Relaxed crystal structures

AgIn5Se8 (P-42m), relaxed in r2SCAN:
{"group": "P-42m", "cell": {"a": 5.838, "c": 11.959}, "sites": [["Ag", "1a", 0, 0, 0], ["In", "1b", 0.5, 0.5, 0.5], ["In", "4m", 0, 0.5, 0.247], ["Se", "4n", 0.2709, 0.2709, 0.1204], ["Se", "4n", 0.2282, 0.2282, 0.6124]]}

LiIn5Se8 (P-42m), relaxed in r2SCAN:
{"group": "P-42m", "cell": {"a": 5.825, "c": 11.894}, "sites": [["Li", "1a", 0, 0, 0], ["In", "1b", 0.5, 0.5, 0.5], ["In", "4m", 0, 0.5, 0.2442], ["Se", "4n", 0.2623, 0.2623, 0.1169], ["Se", "4n", 0.2292, 0.2292, 0.6141]]}

InP (P63mc), relaxed in r2SCAN:
{"group": "P6_3mc", "cell": {"a": 4.173, "c": 13.66}, "sites": [["In", "2a", 0, 0, 0], ["In", "2b", "1/3", "2/3", 0.2499], ["P", "2a", 0, 0, 0.1871], ["P", "2b", "1/3", "2/3", 0.4376]]}
